Relaxed structures from a DFT study of these cases:
- the reaction NH2* + aniline → NHPh* + NH3 on AlN(0001), with NH2 on three in four of the top Al atoms and NH3 on the rest
- aniline adsorbed on AlN(0001), with NH2 on three in four of the top Al atoms and NH3 on the rest

They can include metastable forms and reference structures, such as a clean host or a free molecule. Learned potentials proposed many of the starting structures, and made any amorphous part.

A slab (Al48H36N60), relaxed in r2SCAN+rVV10 with the first 57 atoms held:
144
Lattice="10.7517 0 0 -5.3759 9.3113 0 0 0 32.5" pbc="T T F"
H 1.787 0.009 6
H -0.886 1.552 6
H 1.786 3.095 6
H 7.163 3.113 6
H 4.49 4.656 6
H 1.787 6.216 6
H 7.163 6.199 6
H -0.885 7.759 6
H 1.787 9.303 6
N 7.169 0.002 7.022
N 4.48 1.552 7.023
N 9.854 1.552 7.022
N 1.793 3.106 7.022
N 7.169 3.103 7.022
N -0.896 4.656 7.023
N 4.478 4.656 7.022
N -3.583 6.209 7.023
N 1.793 6.206 7.022
N -0.897 7.76 7.023
N 4.48 7.759 7.023
N -3.583 9.31 7.023
Al 3.621 0.063 7.587
Al 0.896 1.552 7.617
Al 6.199 1.552 7.587
Al 3.62 3.04 7.587
Al -1.755 3.167 7.587
Al 0.823 4.656 7.587
Al 6.272 4.656 7.617
Al -1.755 6.144 7.587
Al 3.62 6.271 7.587
Al 0.896 7.76 7.617
Al 6.199 7.759 7.587
Al 3.621 9.248 7.587
N 3.584 0 9.482
N 8.96 0 9.482
N 0.896 1.552 9.482
N 6.272 1.552 9.482
N -1.792 3.104 9.482
N 3.584 3.104 9.482
N 0.896 4.656 9.482
N 6.272 4.656 9.482
N -1.792 6.208 9.482
N 3.584 6.208 9.482
N -4.48 7.759 9.482
N 0.896 7.759 9.482
Al 1.792 0 10.07
Al 7.168 0 10.07
Al -0.896 1.552 10.07
Al 4.48 1.552 10.07
Al 1.792 3.104 10.07
Al 7.168 3.104 10.07
Al -0.896 4.656 10.07
Al 4.48 4.656 10.07
Al -3.584 6.208 10.07
Al 1.792 6.208 10.07
Al -0.896 7.759 10.07
Al 4.48 7.759 10.07
N 1.788 0.005 11.947
N 1.788 3.1 11.947
N 4.485 4.652 11.949
N 1.791 6.211 11.949
N -0.89 7.76 11.948
N 1.789 9.31 11.95
N -0.893 1.551 11.952
N 4.482 1.553 11.958
N 7.169 3.109 11.952
N -0.896 4.655 11.956
N 7.163 6.205 11.95
N 4.48 7.758 11.958
Al 8.956 0.002 12.563
Al 0.896 1.553 12.583
Al 6.28 1.555 12.565
Al 3.577 3.108 12.561
Al 8.96 3.1 12.569
Al 0.901 4.655 12.562
Al 6.272 4.654 12.584
Al -1.796 6.212 12.558
Al 3.583 6.198 12.561
Al -4.474 7.763 12.564
Al 0.898 7.76 12.579
Al -1.796 9.307 12.556
N 3.574 3.103 14.444
N 0.902 4.656 14.441
N -1.798 6.214 14.433
N 3.588 6.19 14.44
N -4.475 7.766 14.448
N -1.8 9.308 14.432
N 3.577 9.307 14.445
N 0.897 1.555 14.461
N 6.28 1.562 14.451
N -1.785 3.102 14.455
N 6.273 4.652 14.464
N 0.901 7.763 14.457
Al 4.477 1.546 14.96
Al -0.891 4.667 14.98
Al 4.479 7.753 14.973
Al 1.788 0.004 15.087
Al 7.163 0.002 15.081
Al -0.892 1.546 15.078
Al 1.791 3.102 15.088
Al 7.182 3.113 15.09
Al 4.485 4.638 15.077
Al -3.587 6.212 15.074
Al 1.796 6.213 15.07
Al -0.894 7.76 15.066
N 7.044 0.047 16.932
N 4.502 1.54 16.897
N -0.835 1.564 16.934
N 1.768 3.13 16.932
N 7.327 3.189 16.931
N 4.533 4.472 16.934
N -0.862 4.815 16.913
N 7.059 6.226 16.933
N 1.89 6.273 16.93
N 4.458 7.612 16.909
N -0.88 7.694 16.925
N -3.528 9.29 16.938
H 5.336 1.018 17.201
H 4.535 2.533 17.201
H 7.186 5.264 17.249
H -0.863 5.837 17.15
H 3.585 7.1 17.171
H 5.308 7.08 17.186
H -0.026 1.04 17.252
H 3.673 1.061 17.252
H -1.696 4.37 17.297
H -0.031 4.366 17.294
H 5.31 4.981 17.341
H 1.871 5.321 17.292
H -1.7 8.174 17.291
H -0.092 8.238 17.269
H 7.275 0.92 17.387
H 9.12 1.134 17.386
H 0.994 2.712 17.432
H 8.097 2.729 17.397
H 3.716 4.839 17.408
H -2.959 6.745 17.402
H 1.09 6.724 17.36
H 4.47 8.523 17.355
H 1.767 0.842 17.455
H 2.572 3.201 17.534
H 6.529 3.23 17.548
H -3.857 8.521 17.503
H 2.007 8.59 17.496

A slab (Al48C6H40N60), relaxed in r2SCAN+rVV10 with the first 57 atoms held:
154
Lattice="10.7517 0 0 -5.3759 9.3113 0 0 0 32.5" pbc="T T F"
H 1.787 0.009 6
H -0.886 1.552 6
H 1.786 3.095 6
H 7.163 3.113 6
H 4.49 4.656 6
H 1.787 6.216 6
H 7.163 6.199 6
H -0.885 7.759 6
H 1.787 9.303 6
N 7.169 0.002 7.022
N 4.48 1.552 7.023
N 9.854 1.552 7.022
N 1.793 3.106 7.022
N 7.169 3.103 7.022
N -0.896 4.656 7.023
N 4.478 4.656 7.022
N -3.583 6.209 7.023
N 1.793 6.206 7.022
N -0.897 7.76 7.023
N 4.48 7.759 7.023
N -3.583 9.31 7.023
Al 3.621 0.063 7.587
Al 0.896 1.552 7.617
Al 6.199 1.552 7.587
Al 3.62 3.04 7.587
Al -1.755 3.167 7.587
Al 0.823 4.656 7.587
Al 6.272 4.656 7.617
Al -1.755 6.144 7.587
Al 3.62 6.271 7.587
Al 0.896 7.76 7.617
Al 6.199 7.759 7.587
Al 3.621 9.248 7.587
N 3.584 0 9.482
N 8.96 0 9.482
N 0.896 1.552 9.482
N 6.272 1.552 9.482
N -1.792 3.104 9.482
N 3.584 3.104 9.482
N 0.896 4.656 9.482
N 6.272 4.656 9.482
N -1.792 6.208 9.482
N 3.584 6.208 9.482
N -4.48 7.759 9.482
N 0.896 7.759 9.482
Al 1.792 0 10.07
Al 7.168 0 10.07
Al -0.896 1.552 10.07
Al 4.48 1.552 10.07
Al 1.792 3.104 10.07
Al 7.168 3.104 10.07
Al -0.896 4.656 10.07
Al 4.48 4.656 10.07
Al -3.584 6.208 10.07
Al 1.792 6.208 10.07
Al -0.896 7.759 10.07
Al 4.48 7.759 10.07
N 1.785 0.006 11.943
N 7.167 3.106 11.946
N 7.165 6.205 11.944
N -0.893 1.548 11.951
N 4.483 1.554 11.952
N 1.786 3.104 11.95
N -0.89 4.654 11.957
N 4.481 4.658 11.953
N 1.793 6.213 11.954
N -0.887 7.759 11.951
N 4.478 7.755 11.965
N 1.788 9.305 11.954
Al -1.798 9.309 12.545
Al 8.954 0.003 12.567
Al 0.895 1.555 12.581
Al 6.28 1.552 12.566
Al 3.577 3.107 12.556
Al 8.958 3.098 12.558
Al 0.906 4.663 12.574
Al 6.274 4.654 12.571
Al -1.795 6.209 12.55
Al 3.577 6.201 12.581
Al -4.472 7.761 12.558
Al 0.901 7.756 12.595
N 3.568 0.001 14.413
N 6.279 1.555 14.447
N -1.789 3.1 14.436
N 3.574 3.098 14.432
N 6.277 4.654 14.442
N -1.797 6.204 14.424
N -4.469 7.762 14.439
N 8.953 -0.001 14.451
N 0.895 1.558 14.459
N 0.909 4.675 14.465
N 3.577 6.194 14.481
N 0.9 7.752 14.486
Al 4.475 1.54 14.956
Al -0.897 4.659 14.964
Al -0.912 7.762 15.047
Al 4.485 7.761 14.973
Al 1.789 0.006 15.073
Al 7.162 0.003 15.107
Al -0.896 1.556 15.07
Al 1.794 3.1 15.088
Al 7.178 3.111 15.087
Al 4.498 4.619 15.053
Al 1.781 6.223 15.144
Al 7.168 6.202 15.06
N 1.71 0.035 16.921
N 7.065 0.04 16.949
N 4.557 1.523 16.886
N -0.88 1.641 16.935
N 1.848 3.018 16.936
N 7.323 3.171 16.912
N 4.61 4.434 16.882
N -0.797 4.582 16.901
H 3.087 5.831 16.909
N 7.077 6.19 16.922
N -0.962 7.741 16.874
N 4.676 7.783 16.901
N 2.13 6.176 17.011
H 5.126 8.668 17.145
H 5.33 0.903 17.17
H 4.74 2.495 17.163
H -0.855 3.58 17.17
H 7.193 5.216 17.211
H 5.395 7.068 17.154
H -1.708 8.321 17.24
H 9.097 1.129 17.343
H -0.047 1.185 17.295
H 3.681 1.233 17.307
H 0.083 4.952 17.25
H -1.547 5.104 17.342
H -0.111 8.133 17.261
H 1.891 0.896 17.42
H 7.257 0.897 17.449
H 0.991 2.698 17.368
H 8.116 2.807 17.415
H 2.039 3.902 17.393
H 5.277 4.993 17.396
H -2.908 6.695 17.359
H 3.825 7.67 17.439
H 6.533 3.271 17.529
H 3.859 4.161 17.498
H -3.597 8.558 17.545
H 1.875 8.555 17.543
C 1.945 6.238 18.398
H -0.183 6.58 18.449
H 4.048 5.954 18.827
C 0.706 6.424 19.041
C 3.065 6.099 19.255
C 0.604 6.463 20.426
C 2.951 6.136 20.636
H -0.376 6.612 20.867
H 3.846 6.024 21.238
C 1.716 6.317 21.244
H 1.625 6.347 22.322

A slab (Al48H36N60), relaxed in r2SCAN+rVV10 with the first 57 atoms held:
144
Lattice="10.7517 0 0 -5.3759 9.3113 0 0 0 32.5" pbc="T T F"
H 1.787 0.009 6
H -0.886 1.552 6
H 1.786 3.095 6
H 7.163 3.113 6
H 4.49 4.656 6
H 1.787 6.216 6
H 7.163 6.199 6
H -0.885 7.759 6
H 1.787 9.303 6
N 7.169 0.002 7.022
N 4.48 1.552 7.023
N 9.854 1.552 7.022
N 1.793 3.106 7.022
N 7.169 3.103 7.022
N -0.896 4.656 7.023
N 4.478 4.656 7.022
N -3.583 6.209 7.023
N 1.793 6.206 7.022
N -0.897 7.76 7.023
N 4.48 7.759 7.023
N -3.583 9.31 7.023
Al 3.621 0.063 7.587
Al 0.896 1.552 7.617
Al 6.199 1.552 7.587
Al 3.62 3.04 7.587
Al -1.755 3.167 7.587
Al 0.823 4.656 7.587
Al 6.272 4.656 7.617
Al -1.755 6.144 7.587
Al 3.62 6.271 7.587
Al 0.896 7.76 7.617
Al 6.199 7.759 7.587
Al 3.621 9.248 7.587
N 3.584 0 9.482
N 8.96 0 9.482
N 0.896 1.552 9.482
N 6.272 1.552 9.482
N -1.792 3.104 9.482
N 3.584 3.104 9.482
N 0.896 4.656 9.482
N 6.272 4.656 9.482
N -1.792 6.208 9.482
N 3.584 6.208 9.482
N -4.48 7.759 9.482
N 0.896 7.759 9.482
Al 1.792 0 10.07
Al 7.168 0 10.07
Al -0.896 1.552 10.07
Al 4.48 1.552 10.07
Al 1.792 3.104 10.07
Al 7.168 3.104 10.07
Al -0.896 4.656 10.07
Al 4.48 4.656 10.07
Al -3.584 6.208 10.07
Al 1.792 6.208 10.07
Al -0.896 7.759 10.07
Al 4.48 7.759 10.07
N 4.473 1.547 11.941
N 7.187 3.142 11.919
N 7.158 6.216 11.945
N -0.895 7.755 11.945
N 1.784 9.302 11.94
N 1.792 0.009 11.953
N 9.853 1.536 11.962
N 1.796 3.095 11.968
N 4.475 4.639 11.963
N -0.883 4.657 11.956
N 1.797 6.21 11.955
N 4.469 7.764 11.974
Al 6.286 1.584 12.467
Al 8.93 0.001 12.597
Al 0.891 1.55 12.598
Al -1.781 3.1 12.553
Al 3.588 3.08 12.609
Al 0.913 4.655 12.575
Al 6.268 4.667 12.572
Al -1.801 6.209 12.553
Al 3.587 6.193 12.58
Al -4.479 7.772 12.567
Al 0.888 7.752 12.571
Al -1.79 9.303 12.566
N 6.328 1.654 14.278
N -1.759 3.1 14.43
N 6.267 4.68 14.446
N -1.811 6.198 14.428
N -4.486 7.789 14.444
N 0.876 1.546 14.482
N 3.606 3.021 14.528
N 0.923 4.665 14.463
N 3.601 6.178 14.469
N 0.873 7.752 14.455
N -1.772 9.284 14.45
N 3.486 9.302 14.527
Al 6.995 0.065 15.01
Al 4.611 1.455 15.019
Al 7.203 3.149 15.01
Al -0.885 4.658 14.968
Al 4.469 7.755 15.005
Al 1.814 0.017 15.086
Al 9.832 1.537 15.106
Al 1.784 3.086 15.121
Al 4.496 4.606 15.109
Al 1.811 6.228 15.086
Al 7.148 6.225 15.068
Al -0.912 7.721 15.092
N 5.768 0.691 16.481
H 6.237 1.535 16.827
N 1.918 0.123 16.935
N 7.251 3.201 16.866
N 4.516 4.413 16.938
N -0.953 4.679 16.894
N 7.022 6.243 16.927
N 1.988 6.381 16.924
N 4.587 7.768 16.933
N 9.798 1.357 16.953
N 1.565 3.147 16.962
N -0.895 7.498 16.955
H -1.847 4.25 17.169
H -0.945 5.681 17.191
H 5.416 7.191 17.203
H 4.731 8.747 17.218
H 5.411 0.229 17.308
H 1.076 0.575 17.285
H 6.37 3.425 17.321
H -0.165 4.138 17.266
H 7.029 5.281 17.254
H 2.732 5.772 17.258
H 3.711 7.421 17.335
H 0.028 7.679 17.333
H 8.947 1.095 17.434
H 7.813 2.597 17.445
H 3.795 3.864 17.384
H 1.854 4.006 17.411
H -2.92 6.657 17.377
H -3.444 8.541 17.413
H -0.46 2.042 17.513
H 1.938 2.372 17.498
H -1.49 8.151 17.456
H 4.951 5.032 17.606
H 1.22 6.294 17.575
H 3.362 0.913 18.346
H 4.43 2.058 18.831
N 4.108 1.113 19.019
H 3.688 1.124 19.941

A slab (Al48C6H40N60), relaxed in r2SCAN+rVV10 with the first 57 atoms held:
154
Lattice="10.7517 0 0 -5.3759 9.3113 0 0 0 32.5" pbc="T T F"
H 1.787 0.009 6
H -0.886 1.552 6
H 1.786 3.095 6
H 7.163 3.113 6
H 4.49 4.656 6
H 1.787 6.216 6
H 7.163 6.199 6
H -0.885 7.759 6
H 1.787 9.303 6
N 7.169 0.002 7.022
N 4.48 1.552 7.023
N 9.854 1.552 7.022
N 1.793 3.106 7.022
N 7.169 3.103 7.022
N -0.896 4.656 7.023
N 4.478 4.656 7.022
N -3.583 6.209 7.023
N 1.793 6.206 7.022
N -0.897 7.76 7.023
N 4.48 7.759 7.023
N -3.583 9.31 7.023
Al 3.621 0.063 7.587
Al 0.896 1.552 7.617
Al 6.199 1.552 7.587
Al 3.62 3.04 7.587
Al -1.755 3.167 7.587
Al 0.823 4.656 7.587
Al 6.272 4.656 7.617
Al -1.755 6.144 7.587
Al 3.62 6.271 7.587
Al 0.896 7.76 7.617
Al 6.199 7.759 7.587
Al 3.621 9.248 7.587
N 3.584 0 9.482
N 8.96 0 9.482
N 0.896 1.552 9.482
N 6.272 1.552 9.482
N -1.792 3.104 9.482
N 3.584 3.104 9.482
N 0.896 4.656 9.482
N 6.272 4.656 9.482
N -1.792 6.208 9.482
N 3.584 6.208 9.482
N -4.48 7.759 9.482
N 0.896 7.759 9.482
Al 1.792 0 10.07
Al 7.168 0 10.07
Al -0.896 1.552 10.07
Al 4.48 1.552 10.07
Al 1.792 3.104 10.07
Al 7.168 3.104 10.07
Al -0.896 4.656 10.07
Al 4.48 4.656 10.07
Al -3.584 6.208 10.07
Al 1.792 6.208 10.07
Al -0.896 7.759 10.07
Al 4.48 7.759 10.07
N 1.788 0.007 11.943
N 1.782 3.103 11.947
N 7.173 3.11 11.949
N 4.484 4.657 11.945
N 1.795 6.212 11.949
N 7.164 6.205 11.942
N -0.889 7.753 11.942
N 9.857 1.544 11.954
N 4.481 1.554 11.986
N -0.894 4.652 11.953
N 4.477 7.763 11.957
N 1.791 9.308 11.951
Al 6.304 1.556 12.548
Al 3.562 3.132 12.544
Al -1.805 9.281 12.535
Al 8.955 0 12.588
Al 0.89 1.553 12.592
Al -1.784 3.097 12.575
Al 0.899 4.663 12.574
Al 6.274 4.66 12.581
Al -1.796 6.204 12.557
Al 3.586 6.206 12.572
Al -4.477 7.76 12.559
Al 0.899 7.755 12.585
N 3.562 3.109 14.443
N 6.273 4.66 14.447
N -1.796 6.208 14.425
N 3.603 6.194 14.447
N -4.467 7.771 14.426
N -1.788 9.294 14.427
N 0.893 1.552 14.464
N 6.275 1.568 14.454
N -1.781 3.092 14.452
N 0.904 4.671 14.451
N 0.896 7.76 14.454
N 3.554 9.302 14.48
Al 4.469 1.554 14.712
Al -0.894 4.66 14.994
Al 4.494 7.752 14.996
Al 1.797 0.009 15.087
Al 7.129 0.006 15.112
Al 9.856 1.536 15.118
Al 1.762 3.108 15.113
Al 7.186 3.136 15.103
Al 4.494 4.642 15.099
Al -3.584 6.214 15.069
Al 1.812 6.222 15.094
Al -0.889 7.738 15.08
N 1.893 0.098 16.918
N 1.614 3.125 16.935
N 7.307 3.258 16.928
N 4.439 4.533 16.917
N -0.911 4.71 16.921
N 7.075 6.236 16.921
N 2.013 6.329 16.921
N -0.869 7.639 16.922
N 4.635 7.71 16.922
N 9.875 1.356 16.953
N 1.721 9.309 16.964
H 4.664 1.197 17.059
H 1.021 0.512 17.245
H -1.792 4.271 17.236
H -0.892 5.705 17.22
H 2.716 5.662 17.246
H 5.51 7.182 17.163
H -0.101 4.183 17.273
H 7.116 5.276 17.26
H 3.813 7.249 17.322
H 0.043 7.92 17.261
H 2.258 8.499 17.269
H 4.704 8.683 17.252
H 8.996 1.119 17.396
H 1.872 2.288 17.445
H 7.815 2.516 17.386
H 6.415 3.319 17.404
H 4.07 3.72 17.386
H 1.984 3.917 17.442
H -2.878 6.686 17.359
H -1.501 8.275 17.397
H -3.422 8.527 17.41
H -0.384 2.046 17.508
H 5.115 4.982 17.518
H 1.242 6.342 17.573
C 5.224 1.195 17.996
C 6.467 0.544 18.063
H 3.661 2.238 19.026
C 4.63 1.759 19.114
C 7.054 0.443 19.341
H 1.878 0.74 19.253
H 2.627 9.232 19.434
H 0.409 0.971 19.915
N 1.375 1.279 19.952
C 5.245 1.675 20.359
C 6.456 0.997 20.462
H 1.737 0.994 20.854
H 4.778 2.114 21.231
H 6.943 0.902 21.426

A slab (Al48C6H43N61), relaxed in r2SCAN+rVV10 with the first 57 atoms held:
158
Lattice="10.7517 0 0 -5.3759 9.3113 0 0 0 32.5" pbc="T T F"
H 1.787 0.009 6
H -0.886 1.552 6
H 1.786 3.095 6
H 7.163 3.113 6
H 4.49 4.656 6
H 1.787 6.216 6
H 7.163 6.199 6
H -0.885 7.759 6
H 1.787 9.303 6
N 7.169 0.002 7.022
N 4.48 1.552 7.023
N 9.854 1.552 7.022
N 1.793 3.106 7.022
N 7.169 3.103 7.022
N -0.896 4.656 7.023
N 4.478 4.656 7.022
N -3.583 6.209 7.023
N 1.793 6.206 7.022
N -0.897 7.76 7.023
N 4.48 7.759 7.023
N -3.583 9.31 7.023
Al 3.621 0.063 7.587
Al 0.896 1.552 7.617
Al 6.199 1.552 7.587
Al 3.62 3.041 7.587
Al -1.755 3.167 7.587
Al 0.823 4.656 7.587
Al 6.272 4.656 7.617
Al -1.755 6.144 7.587
Al 3.62 6.271 7.587
Al 0.896 7.76 7.617
Al 6.199 7.759 7.587
Al 3.621 9.248 7.587
N 3.584 0 9.482
N 8.96 0 9.482
N 0.896 1.552 9.482
N 6.272 1.552 9.482
N -1.792 3.104 9.482
N 3.584 3.104 9.482
N 0.896 4.656 9.482
N 6.272 4.656 9.482
N -1.792 6.207 9.482
N 3.584 6.207 9.482
N -4.48 7.759 9.482
N 0.896 7.759 9.482
Al 1.792 0 10.07
Al 7.168 0 10.07
Al -0.896 1.552 10.07
Al 4.48 1.552 10.07
Al 1.792 3.104 10.07
Al 7.168 3.104 10.07
Al -0.896 4.656 10.07
Al 4.48 4.656 10.07
Al -3.584 6.207 10.07
Al 1.792 6.207 10.07
Al -0.896 7.759 10.07
Al 4.48 7.759 10.07
N 1.791 0.005 11.948
N -0.889 1.551 11.948
N 7.164 3.109 11.948
N 7.164 6.203 11.949
N -0.89 7.758 11.948
N 1.789 9.306 11.948
N 4.478 1.553 11.958
N 1.79 3.102 11.954
N -0.895 4.656 11.956
N 4.483 4.654 11.954
N 1.792 6.21 11.954
N 4.48 7.757 11.957
Al 8.958 0.004 12.557
Al 0.898 1.552 12.584
Al 6.278 1.552 12.556
Al 3.58 3.108 12.571
Al 8.957 3.099 12.555
Al 0.9 4.657 12.569
Al 6.27 4.656 12.584
Al -1.796 6.212 12.558
Al 3.584 6.202 12.57
Al -4.473 7.762 12.561
Al 0.896 7.758 12.583
Al -1.793 9.304 12.56
N 8.957 0.005 14.434
N 6.279 1.55 14.434
N 8.954 3.098 14.43
N -1.8 6.212 14.437
N -4.47 7.767 14.439
N -1.789 9.3 14.439
N 0.9 1.553 14.464
N 3.577 3.101 14.46
N 0.895 4.66 14.456
N 6.27 4.657 14.464
N 3.591 6.202 14.458
N 0.897 7.756 14.463
Al 4.487 1.543 14.973
Al -0.908 4.653 14.973
Al 4.484 7.768 14.979
Al 1.8 0.007 15.077
Al 7.169 0.002 15.07
Al 9.854 1.552 15.069
Al 1.78 3.105 15.091
Al 7.17 3.102 15.073
Al 4.485 4.646 15.095
Al 1.801 6.211 15.086
Al 7.161 6.209 15.072
Al -0.892 7.749 15.071
N 1.887 0.087 16.941
N -0.863 1.508 16.927
N 4.519 1.476 16.912
N 7.203 3.148 16.934
N 1.647 3.166 16.938
N 4.518 4.515 16.943
N -1.003 4.659 16.912
N 7.073 6.244 16.929
N 1.867 6.295 16.926
N -0.862 7.658 16.939
N 4.564 7.843 16.906
N 1.747 9.309 16.939
H 5.363 0.949 17.197
H 3.654 1 17.225
H -0.062 2.067 17.224
H 6.323 3.565 17.24
H -1.89 4.192 17.187
H -0.983 5.641 17.23
H 5.412 7.341 17.223
H 1.842 8.324 17.203
H 4.615 8.84 17.192
H 1.098 0.591 17.332
H 4.574 2.429 17.281
H -0.212 4.134 17.29
H 7.013 5.321 17.343
H -0.035 8.123 17.302
H 7.94 0.428 17.36
H 9.103 1.954 17.385
H 7.204 2.236 17.376
H 1.783 4.076 17.359
H 3.659 4.227 17.389
H -2.872 6.659 17.382
H 3.744 7.437 17.352
H -1.629 8.162 17.374
H -3.55 8.49 17.391
H 2.044 2.454 17.536
H 4.95 5.226 17.519
H 2.593 5.845 17.462
H 1.035 6.388 17.491
H 1.093 8.781 19.44
H 0.811 7.171 19.759
H 8.61 0.535 19.919
H 0.289 0.172 20.044
C 2.74 7.755 20.014
N 1.371 7.978 19.987
C 3.629 8.838 19.995
H 2.591 5.611 20.136
C 3.267 6.461 20.113
C 4.997 8.629 20.072
C 4.639 6.262 20.194
H 6.586 7.181 20.231
C 5.517 7.342 20.173
H 5.026 5.252 20.273

A slab (Al48C6H40N60), relaxed in r2SCAN+rVV10 with the first 57 atoms held:
154
Lattice="10.7517 0 0 -5.3759 9.3113 0 0 0 32.5" pbc="T T F"
H 1.787 0.009 6
H -0.886 1.552 6
H 1.786 3.095 6
H 7.163 3.113 6
H 4.49 4.656 6
H 1.787 6.216 6
H 7.163 6.199 6
H -0.885 7.759 6
H 1.787 9.303 6
N 7.169 0.002 7.022
N 4.48 1.552 7.023
N 9.854 1.552 7.022
N 1.793 3.106 7.022
N 7.169 3.103 7.022
N -0.896 4.656 7.023
N 4.478 4.656 7.022
N -3.583 6.209 7.023
N 1.793 6.206 7.022
N -0.897 7.76 7.023
N 4.48 7.759 7.023
N -3.583 9.31 7.023
Al 3.621 0.063 7.587
Al 0.896 1.552 7.617
Al 6.199 1.552 7.587
Al 3.62 3.04 7.587
Al -1.755 3.167 7.587
Al 0.823 4.656 7.587
Al 6.272 4.656 7.617
Al -1.755 6.144 7.587
Al 3.62 6.271 7.587
Al 0.896 7.76 7.617
Al 6.199 7.759 7.587
Al 3.621 9.248 7.587
N 3.584 0 9.482
N 8.96 0 9.482
N 0.896 1.552 9.482
N 6.272 1.552 9.482
N -1.792 3.104 9.482
N 3.584 3.104 9.482
N 0.896 4.656 9.482
N 6.272 4.656 9.482
N -1.792 6.208 9.482
N 3.584 6.208 9.482
N -4.48 7.759 9.482
N 0.896 7.759 9.482
Al 1.792 0 10.07
Al 7.168 0 10.07
Al -0.896 1.552 10.07
Al 4.48 1.552 10.07
Al 1.792 3.104 10.07
Al 7.168 3.104 10.07
Al -0.896 4.656 10.07
Al 4.48 4.656 10.07
Al -3.584 6.208 10.07
Al 1.792 6.208 10.07
Al -0.896 7.759 10.07
Al 4.48 7.759 10.07
N 1.792 0.007 11.944
N 1.788 3.1 11.947
N -0.896 4.655 11.949
N 4.481 4.653 11.948
N 7.164 6.205 11.942
N -0.884 7.758 11.948
N 7.164 -0.001 11.954
N 9.859 1.543 11.95
N 4.483 1.553 11.963
N 7.166 3.104 11.954
N 1.791 6.217 11.957
N 4.475 7.763 11.961
Al -4.474 7.764 12.55
Al 8.947 0.005 12.582
Al 6.281 1.548 12.577
Al 0.894 1.552 12.581
Al -1.787 3.095 12.555
Al 3.576 3.107 12.565
Al 0.9 4.657 12.554
Al 6.269 4.658 12.573
Al -1.795 6.212 12.551
Al 3.586 6.201 12.565
Al 0.9 7.769 12.599
Al -1.793 9.302 12.553
N -1.774 3.092 14.427
N 0.896 4.662 14.43
N 6.268 4.662 14.445
N -1.798 6.212 14.424
N 3.597 6.193 14.449
N -4.472 7.768 14.421
N -1.792 9.294 14.427
N 8.934 0 14.476
N 0.895 1.551 14.458
N 6.278 1.555 14.474
N 3.567 3.1 14.45
N 0.907 7.777 14.492
Al 4.469 1.542 14.963
Al -0.9 4.658 14.964
Al 1.8 6.202 15.047
Al 4.489 7.758 14.972
Al 1.796 0.001 15.058
Al -0.892 1.543 15.096
Al 1.768 3.108 15.084
Al 7.191 3.125 15.051
Al 4.489 4.632 15.082
Al -3.589 6.214 15.054
Al -0.898 7.75 15.075
Al 7.158 0.03 15.17
N 1.865 0.106 16.918
N 4.378 1.435 16.885
N 9.867 1.381 16.932
N 1.595 3.139 16.923
N 7.324 3.28 16.869
N 4.541 4.453 16.928
N -0.946 4.714 16.891
N 1.941 6.24 16.885
N 7.056 6.251 16.914
N -0.87 7.628 16.932
N 4.634 7.74 16.895
H 1.967 8.088 17
H 3.446 1.01 17.128
H 5.505 7.21 17.141
N 1.771 9.105 17.055
H 1.003 0.553 17.232
H -1.846 4.284 17.171
H -0.91 5.709 17.187
H 4.698 8.714 17.224
H 5.11 0.832 17.252
H 4.482 2.37 17.283
H 6.428 3.452 17.311
H -0.161 4.169 17.258
H 7.096 5.291 17.251
H 2.696 5.691 17.273
H 3.822 7.304 17.321
H -0.006 8.007 17.306
H 9.027 1.106 17.422
H 7.804 2.557 17.383
H 1.812 3.983 17.431
H 3.713 4.144 17.417
H -2.898 6.688 17.362
H -1.597 8.114 17.441
H -3.499 8.535 17.414
H -0.398 2.079 17.477
H 1.831 2.337 17.489
H 5.055 5.096 17.515
H 1.154 6.226 17.52
C 7.215 0.056 18.427
H 6.246 1.984 18.48
H 2.732 7.458 18.903
C 6.723 1.216 19.059
C 2.39 8.4 19.306
C 6.823 1.413 20.431
C 2.481 8.599 20.673
H 6.429 2.333 20.85
C 7.399 0.462 21.259
H 2.917 7.819 21.287
H 7.475 0.622 22.326
